Relaxed structures: Sc3Pt3CuGe2

Films of Sc3Pt3CuGe2 with (10-10) faces were cut to different thicknesses. Each has the bulk's composition, and bare surfaces. Indices refer to the conventional cell of the ordered crystal (P-62m). The in-plane lattice was held at the bulk's, and all atoms relaxed.

Sc3Pt3CuGe2 (P-62m), relaxed in PBEsol:
{"group": "P-62m", "cell": {"a": 6.564, "c": 3.932}, "sites": [["Cu", "1a", 0, 0, 0], ["Ge", "2d", "1/3", "2/3", 0.5], ["Pt", "3g", 0, 0.7545, 0.5], ["Sc", "3f", 0, 0.4047, 0]]}

The (10-10) surface of Sc3Pt3CuGe2 (P-62m), 5.7 Å film, relaxed in r2SCAN:
9
Lattice="3.969 0 0 0 6.5972 0 0 0 17.6079" pbc="T T F"
Sc 0 1.958 6.682
Ge 1.985 6.529 6.674
Pt 1.985 4.157 7.407
Pt 1.985 1.649 8.804
Cu 0 3.35 8.804
Sc 0 5.996 8.804
Pt 1.985 4.157 10.201
Sc 0 1.958 10.926
Ge 1.985 6.529 10.934

The (10-10) surface of Sc3Pt3CuGe2 (P-62m), 5.7 Å film, relaxed in PBEsol:
9
Lattice="3.9324 0 0 0 6.564 0 0 0 17.6079" pbc="T T F"
Sc 0 1.973 6.691
Ge 1.966 6.494 6.682
Pt 1.966 4.129 7.415
Pt 1.966 1.632 8.804
Cu 0 3.329 8.804
Sc 0 5.949 8.804
Pt 1.966 4.129 10.193
Sc 0 1.973 10.916
Ge 1.966 6.494 10.926

The (10-10) surface of Sc3Pt3CuGe2 (P-62m), 11.4 Å film, relaxed in r2SCAN:
18
Lattice="3.969 0 0 0 6.5972 0 0 0 23.2897" pbc="T T F"
Ge 1.985 6.524 6.56
Sc 0 2.102 6.679
Pt 1.985 4.196 7.48
Pt 1.985 1.646 8.64
Sc 0 5.983 8.628
Cu 0 3.3 8.926
Pt 1.985 4.06 10.293
Ge 1.985 6.574 10.578
Sc 0 1.9 11.212
Sc 0 5.199 12.077
Ge 1.985 3.275 12.712
Pt 1.985 0.761 12.997
Cu 0 0.001 14.364
Pt 1.985 4.945 14.649
Sc 0 2.684 14.661
Pt 1.985 0.897 15.81
Sc 0 5.4 16.61
Ge 1.985 3.225 16.73

The (10-10) surface of Sc3Pt3CuGe2 (P-62m), 11.4 Å film, relaxed in PBEsol:
18
Lattice="3.9324 0 0 0 6.564 0 0 0 23.2897" pbc="T T F"
Ge 1.966 6.494 6.582
Sc 0 2.107 6.698
Pt 1.966 4.17 7.5
Sc 0 5.943 8.644
Pt 1.966 1.635 8.655
Cu 0 3.285 8.928
Pt 1.966 4.033 10.301
Ge 1.966 6.537 10.583
Sc 0 1.898 11.2
Sc 0 5.18 12.09
Ge 1.966 3.255 12.707
Pt 1.966 0.751 12.989
Cu 0 0.003 14.362
Sc 0 2.661 14.645
Pt 1.966 4.917 14.635
Pt 1.966 0.888 15.79
Sc 0 5.389 16.592
Ge 1.966 3.212 16.708

The (10-10) surface of Sc3Pt3CuGe2 (P-62m), 17.0 Å film, relaxed in r2SCAN:
27
Lattice="3.969 0 0 0 6.5972 0 0 0 28.9716" pbc="T T F"
Ge 1.985 6.572 6.557
Sc 0 2.11 6.659
Pt 1.985 4.232 7.451
Sc 0 6.026 8.64
Pt 1.985 1.682 8.66
Cu 0 3.351 8.872
Pt 1.985 4.086 10.26
Ge 1.985 6.589 10.615
Sc 0 1.916 11.116
Sc 0 5.213 12.119
Ge 1.985 3.235 12.612
Pt 1.985 0.743 13.082
Sc 0 2.604 14.486
Pt 1.985 4.92 14.486
Cu 0 6.52 14.486
Pt 1.985 0.743 15.889
Ge 1.985 3.235 16.359
Sc 0 5.213 16.852
Sc 0 1.916 17.855
Ge 1.985 6.589 18.356
Pt 1.985 4.086 18.711
Cu 0 3.351 20.1
Pt 1.985 1.682 20.312
Sc 0 6.026 20.331
Pt 1.985 4.232 21.52
Sc 0 2.11 22.313
Ge 1.985 6.572 22.415

The (10-10) surface of Sc3Pt3CuGe2 (P-62m), 17.0 Å film, relaxed in PBEsol:
27
Lattice="3.9324 0 0 0 6.564 0 0 0 28.9716" pbc="T T F"
Ge 1.966 6.537 6.595
Sc 0 2.121 6.694
Pt 1.966 4.203 7.485
Pt 1.966 1.667 8.688
Sc 0 5.984 8.681
Cu 0 3.332 8.894
Pt 1.966 4.064 10.279
Ge 1.966 6.556 10.636
Sc 0 1.911 11.126
Sc 0 5.192 12.142
Ge 1.966 3.22 12.621
Pt 1.966 0.74 13.089
Sc 0 2.584 14.486
Pt 1.966 4.896 14.486
Cu 0 6.488 14.486
Pt 1.966 0.74 15.882
Ge 1.966 3.22 16.351
Sc 0 5.192 16.83
Sc 0 1.911 17.845
Ge 1.966 6.556 18.335
Pt 1.966 4.064 18.693
Cu 0 3.332 20.078
Pt 1.966 1.667 20.284
Sc 0 5.984 20.291
Pt 1.966 4.203 21.487
Sc 0 2.121 22.278
Ge 1.966 6.537 22.376

The (10-10) surface of Sc3Pt3CuGe2 (P-62m), 22.7 Å film, relaxed in r2SCAN:
36
Lattice="3.969 0 0 0 6.5972 0 0 0 34.6534" pbc="T T F"
Ge 1.985 6.593 6.545
Sc 0 2.123 6.646
Pt 1.985 4.252 7.441
Pt 1.985 1.702 8.648
Sc 0 6.043 8.616
Cu 0 3.37 8.858
Pt 1.985 4.101 10.251
Ge 1.985 0.01 10.592
Sc 0 1.935 11.103
Sc 0 5.226 12.092
Ge 1.985 3.251 12.608
Pt 1.985 0.757 13.056
Cu 0 6.54 14.445
Sc 0 2.621 14.494
Pt 1.985 4.93 14.491
Pt 1.985 0.761 15.86
Ge 1.985 3.246 16.389
Sc 0 5.211 16.775
Sc 0 1.913 17.879
Ge 1.985 6.545 18.265
Pt 1.985 4.059 18.793
Pt 1.985 1.632 20.163
Cu 0 3.242 20.209
Sc 0 5.92 20.16
Pt 1.985 4.055 21.597
Ge 1.985 6.549 22.046
Sc 0 1.927 22.561
Sc 0 5.234 23.551
Ge 1.985 3.309 24.061
Pt 1.985 0.802 24.402
Cu 0 0.072 25.795
Sc 0 2.744 26.038
Pt 1.985 5.001 26.005
Pt 1.985 0.953 27.212
Sc 0 5.422 28.008
Ge 1.985 3.295 28.108

The (10-10) surface of Sc3Pt3CuGe2 (P-62m), 22.7 Å film, relaxed in PBEsol:
36
Lattice="3.9324 0 0 0 6.564 0 0 0 34.6534" pbc="T T F"
Ge 1.966 6.555 6.591
Sc 0 2.139 6.693
Pt 1.966 4.221 7.486
Pt 1.966 1.686 8.683
Sc 0 6 8.67
Cu 0 3.349 8.895
Pt 1.966 4.078 10.284
Ge 1.966 0.01 10.624
Sc 0 1.929 11.128
Sc 0 5.205 12.127
Ge 1.966 3.235 12.631
Pt 1.966 0.753 13.074
Sc 0 2.603 14.511
Pt 1.966 4.907 14.505
Cu 0 6.509 14.46
Pt 1.966 0.759 15.866
Ge 1.966 3.231 16.394
Sc 0 5.189 16.773
Sc 0 1.907 17.881
Ge 1.966 6.513 18.259
Pt 1.966 4.041 18.787
Pt 1.966 1.625 20.149
Sc 0 5.885 20.143
Cu 0 3.227 20.194
Pt 1.966 4.035 21.579
Ge 1.966 6.517 22.023
Sc 0 1.923 22.527
Sc 0 5.211 23.525
Ge 1.966 3.292 24.029
Pt 1.966 0.796 24.369
Cu 0 0.067 25.758
Sc 0 2.718 25.984
Pt 1.966 4.968 25.97
Pt 1.966 0.939 27.167
Sc 0 5.421 27.96
Ge 1.966 3.273 28.062
